Relaxed crystal structures

SrLaTa2O3N3 (P1), relaxed in r2SCAN+rVV10:
{"group": "P1", "cell": {"a": 5.63, "b": 5.634, "c": 8.261, "alpha": 89.96, "beta": 89.94, "gamma": 89.11}, "sites": [["Sr", "1a", 0, 0, 0], ["Sr", "1a", 0.5024, 0.5235, 0.4976], ["La", "1a", 0.5062, 0.497, 0.9988], ["La", "1a", 1.0042, 0.0319, 0.5006], ["Ta", "1a", 0.0072, 0.5191, 0.7552], ["Ta", "1a", 0.493, 0.0006, 0.7565], ["Ta", "1a", 0.506, 0.022, 0.256], ["Ta", "1a", 0.995, 0.5059, 0.2554], ["O", "1a", 0.1977, 0.2137, 0.7585], ["O", "1a", 0.21, 0.2193, 0.2172], ["O", "1a", 0.2963, 0.7098, 0.218], ["O", "1a", 0.7021, 0.2988, 0.7238], ["O", "1a", 0.7893, 0.8052, 0.711], ["O", "1a", 0.7978, 0.8067, 0.2648], ["N", "1a", 0.0279, 0.492, 0.4882], ["N", "1a", 0.2895, 0.7136, 0.7565], ["N", "1a", 0.4451, 0.0127, 0.4873], ["N", "1a", 0.5273, 0.0052, 0.9879], ["N", "1a", 0.713, 0.2961, 0.2521], ["N", "1a", 0.9475, 0.5236, 0.9877]]}

SrLaTa2O3N3 (Pc), relaxed in r2SCAN+rVV10:
{"group": "Pn", "cell": {"a": 5.727, "b": 5.692, "c": 8.054, "beta": 90.06}, "sites": [["Sr", "2a", 0.995, 0.7576, 0.25], ["La", "2a", 0.5063, 0.27, 0.2506], ["Ta", "2a", -0.0131, 0.249, 0.0075], ["Ta", "2a", 0.5172, 0.7529, -0.0073], ["N", "2a", 0.0623, 0.2465, 0.2402], ["N", "2a", 0.7241, 0.019, 0.0249], ["N", "2a", 0.7544, 0.5113, 0.0211], ["O", "2a", 0.4272, 0.7376, 0.2359], ["O", "2a", 0.2498, 0.487, 0.95], ["O", "2a", 0.2191, 0.9792, 0.948]]}

Zn2AlO2N (Pca21), relaxed in r2SCAN+rVV10:
{"group": "Pca2_1", "cell": {"a": 5.484, "b": 9.577, "c": 5.11}, "sites": [["Zn", "4a", 0.0756, 0.764, 0], ["Zn", "4a", 0.0855, 0.4134, 0.014], ["Al", "4a", 0.0856, 0.077, -0.0021], ["O", "4a", 0.0695, 0.7625, 0.3992], ["O", "4a", 0.0725, 0.4153, 0.3997], ["N", "4a", 0.0979, 0.0719, 0.364]]}
